Relaxed surfaces of BaAg2O2 (I41/amd)

Miller indices refer to the conventional cell with roughly a = 5.9 Å, c = 10.8 Å. A slab's termination, or an adsorbate's site, needn't be the most stable one. Unless it was free, the lattice is the bulk crystal's, which may come from another functional.

A (100) slab (16 Ag, 8 Ba and 16 O atoms), relaxed in r2SCAN+rVV10:
40
Lattice="5.7838 0 0 0 10.8275 0 0 0 27.3676" pbc="T T F"
Ag 1.446 7.478 8.786
O 1.446 9.583 9.213
O 4.338 1.073 9.338
Ba 1.446 1.378 9.333
Ag 2.919 5.3 9.344
Ag 5.756 5.3 9.344
Ba 4.338 9.439 9.313
O 1.446 3.892 9.543
O 4.338 6.791 9.466
Ag 4.338 2.719 10.551
Ag 1.446 8.65 11.218
O 4.338 4.221 12.033
O 4.338 9.407 12.097
Ag 2.922 0.115 12.17
Ag 5.754 0.115 12.17
O 1.446 1.575 12.205
Ba 4.338 6.805 12.249
Ba 1.446 4.153 12.252
O 1.446 6.77 12.35
Ag 4.338 2.678 13.428
Ag 1.446 8.092 13.94
O 4.338 1.356 15.018
Ba 1.446 1.392 15.119
Ba 4.338 9.567 15.116
Ag 0.03 5.529 15.198
Ag 2.862 5.529 15.198
O 4.338 6.989 15.163
O 1.446 3.993 15.27
O 1.446 9.634 15.335
Ag 4.338 3.236 16.15
Ag 1.446 8.133 16.817
O 4.338 9.305 17.824
O 1.446 1.377 17.902
O 1.446 6.487 18.03
Ba 4.338 6.792 18.035
Ag 0.027 10.714 18.023
Ag 2.864 10.714 18.023
Ba 1.446 4.026 18.054
O 4.338 4.169 18.155
Ag 4.338 2.064 18.581

A (100) slab (16 Ag, 8 Ba and 16 O atoms), relaxed in r2SCAN+rVV10 with the first 20 atoms held:
40
Lattice="5.7838 0 0 0 10.8275 0 0 0 25.9217" pbc="T T F"
Ag 0 0 10.792
Ag 2.892 0 10.792
O 1.446 1.488 10.792
Ba 1.446 4.06 10.792
O 4.338 4.195 10.792
O 1.446 6.632 10.792
Ba 4.338 6.767 10.792
O 4.338 9.339 10.792
Ag 4.338 2.707 12.238
Ag 1.446 8.121 12.238
O 4.338 1.219 13.684
Ba 1.446 1.353 13.684
O 1.446 3.926 13.684
Ag 0 5.414 13.684
Ag 2.892 5.414 13.684
O 4.338 6.902 13.684
Ba 4.338 9.474 13.684
O 1.446 9.609 13.684
Ag 4.338 2.707 15.13
Ag 1.446 8.121 15.13
Ba 1.446 1.382 7.905
Ba 4.338 9.446 7.905
O 4.338 1.11 8.026
Ag 0 5.414 7.998
Ag 2.892 5.414 7.998
O 1.446 9.718 8.026
O 1.446 3.96 8.152
O 4.338 6.867 8.152
Ag 4.338 2.7 9.292
Ag 1.446 8.127 9.292
Ba 1.446 4.058 16.477
Ba 4.338 6.77 16.477
O 1.446 1.475 16.613
O 4.338 9.352 16.613
O 4.338 4.13 16.74
O 1.446 6.697 16.74
Ag 0 0 16.785
Ag 2.892 0 16.785
Ag 4.338 2.162 17.745
Ag 1.446 8.666 17.745

A (103) slab (32 Ag, 16 Ba and 32 O atoms), relaxed in r2SCAN+rVV10:
80
Lattice="10.6273 0 0 3.1478 11.1311 0 0 0 28.0477" pbc="T T F"
Ag 7.509 2.847 8.517
O 10.586 10.58 8.501
O 8.829 4.793 8.575
O 2.455 4.118 8.994
O 3.951 9.518 9.045
Ba 1.474 0.987 9.064
Ba 2.96 6.715 9.068
Ag 8.819 0.498 9.528
Ag 4.251 3.31 9.463
Ag 10.245 6.034 9.488
Ag 11.131 8.913 9.522
Ag 5.811 8.908 9.587
Ag 9.814 3.357 9.735
Ba 8.473 10.971 9.696
Ba 6.893 5.832 9.806
O 5.985 2.396 9.946
O 7.67 8.281 10.069
O 10.228 1.536 10.633
O 11.565 7.203 10.587
Ag 1.871 4.031 10.984
O 4.302 6.334 11.15
Ag 3.404 9.582 11.052
O 2.742 0.758 11.157
O 8.025 5.216 11.969
O 9.618 10.798 11.993
Ba 7.309 2.408 12.119
Ba 8.97 8.022 12.151
Ag 3.943 1.936 12.384
Ag 4.721 4.714 12.404
Ag 9.98 4.672 12.439
Ag 5.468 7.518 12.422
Ag 6.291 10.284 12.423
Ag 11.573 10.256 12.468
Ba 2.033 6.94 12.908
Ba 0.488 1.377 12.97
O 1.264 4.121 12.983
O 2.842 9.691 13.061
O 5.13 3.096 13.674
O 6.651 8.675 13.698
Ag 7.676 5.338 14.011
Ag 9.261 10.909 14.037
O 10.286 7.573 14.349
O 8.659 2.02 14.374
O 3.467 6.557 14.987
O 1.898 0.995 15.064
Ba 2.674 3.739 15.078
Ba 4.277 9.308 15.14
Ag 3.809 0.444 15.609
Ag 9.068 0.402 15.644
Ag 5.364 5.991 15.58
Ag 10.646 5.963 15.625
Ag 11.469 8.729 15.625
Ag 9.847 3.18 15.663
Ba 6.481 2.709 15.929
Ba 7.967 8.226 15.897
O 7.319 5.449 16.054
O 8.912 11.032 16.079
O 11.048 4.359 16.891
O 12.635 9.914 16.898
Ag 2.906 6.666 16.996
Ag 1.291 1.086 17.064
O 3.561 3.581 17.415
O 5.372 9.044 17.461
O 9.267 7.966 17.978
O 7.804 2.72 18.102
Ba 10.044 10.416 18.241
Ag 3.975 1.759 18.313
Ba 8.464 5.277 18.352
Ag 4.97 4.618 18.52
Ag 5.806 7.335 18.526
Ag 11.126 7.339 18.461
Ag 9.538 1.807 18.584
Ag 6.692 10.213 18.56
Ba 1.688 4.13 18.983
O 2.359 6.73 19.003
Ba 3.35 9.532 18.979
O 0.707 0.999 19.054
O 4.961 0.323 19.473
Ag 6.281 2.269 19.53
O 6.351 5.668 19.547

A (211) slab (40 Ag, 20 Ba and 40 O atoms), relaxed in r2SCAN+rVV10 with the first 34 atoms held:
100
Lattice="10.6273 0 0 0.7799 13.5474 0 0 0 28.3791" pbc="T T F"
O 1.209 2.972 11.957
Ba 6.787 6.247 11.988
O 1.599 9.745 11.957
Ba 7.176 13.021 11.988
O 8.097 4.116 12.586
O 8.487 10.889 12.586
Ag 0.787 1.189 12.932
Ag 1.177 7.963 12.932
O 4.494 5.037 13.277
O 4.884 11.81 13.277
Ba 5.805 2.905 13.875
O 0.755 6.181 13.906
Ba 6.195 9.679 13.875
O 1.144 12.954 13.906
Ag 3.74 0.091 14.19
Ag 9.053 0.091 14.19
Ag 9.248 3.477 14.19
Ag 4.13 6.864 14.19
Ag 9.443 6.864 14.19
Ag 9.638 10.251 14.19
O 7.115 0.774 14.473
Ba 2.065 4.049 14.504
O 7.505 7.548 14.473
Ba 2.455 10.823 14.504
O 3.375 1.918 15.102
O 3.765 8.692 15.102
Ag 7.083 5.766 15.447
Ag 7.472 12.539 15.447
O 10.4 2.839 15.793
O 10.79 9.613 15.793
Ba 1.083 0.708 16.391
O 6.66 3.983 16.422
Ba 1.473 7.482 16.391
O 7.05 10.757 16.422
Ag 1.054 10.472 7.536
O 2.773 9.186 8.213
O 2.611 2.353 8.561
Ba 4.417 7.315 8.827
Ba 4.152 0.535 8.872
O 10.115 10.48 9.008
Ag 8.257 11.283 9.073
Ag 2.588 4.268 9.178
Ag 7.778 4.589 9.163
Ag 3.099 11.001 9.189
O 9.52 3.57 9.295
Ba 0.404 1.618 9.384
O 5.949 5.462 9.534
Ag 7.899 8.628 9.499
O 6.434 12.095 9.525
Ag 7.595 1.953 9.576
Ba 0.75 8.262 9.673
O 2.294 6.209 9.918
O 2.716 12.942 9.931
Ag 5.378 3.559 10.234
Ag 5.826 10.265 10.23
O 8.642 0.347 10.685
O 9.063 7.197 10.689
O 5.444 8.428 11.134
O 5.11 1.681 11.17
Ba 10.885 11.874 11.226
Ba 10.42 4.983 11.263
Ag 3.151 2.309 11.582
Ag 3.355 5.617 11.624
Ag 3.538 9.106 11.6
Ag 3.758 12.401 11.636
Ag 8.983 8.908 11.944
Ag 8.701 2.052 12.003
Ag 9.796 4.903 16.376
Ag 10.294 11.595 16.435
Ag 4.892 8.101 16.743
Ag 4.514 1.338 16.755
Ag 4.719 4.646 16.797
Ag 5.112 11.396 16.779
Ba 8.077 1.972 17.116
O 2.759 5.274 17.209
Ba 8.391 8.628 17.153
O 3.205 12.074 17.246
O 9.855 6.608 17.694
O 10.214 13.305 17.69
Ag 2.492 3.396 18.145
Ag 2.823 10.238 18.149
O 5.933 7.56 18.448
O 5.576 0.746 18.461
Ba 7.899 12.241 18.706
O 1.92 1.493 18.845
Ag 10.902 5.002 18.803
O 2.216 8.408 18.854
Ag 0.751 11.874 18.88
Ba 7.465 5.336 18.995
O 8.977 3.385 19.084
Ag 10.719 2.366 19.216
Ag 5.281 2.687 19.201
Ag 5.55 9.502 19.19
Ag 11.019 9.219 19.306
O 9.162 10.022 19.371
Ba 3.718 6.42 19.507
Ba 4.233 13.187 19.552
O 5.258 4.602 19.818
O 5.877 11.317 20.166
Ag 7.595 10.03 20.843
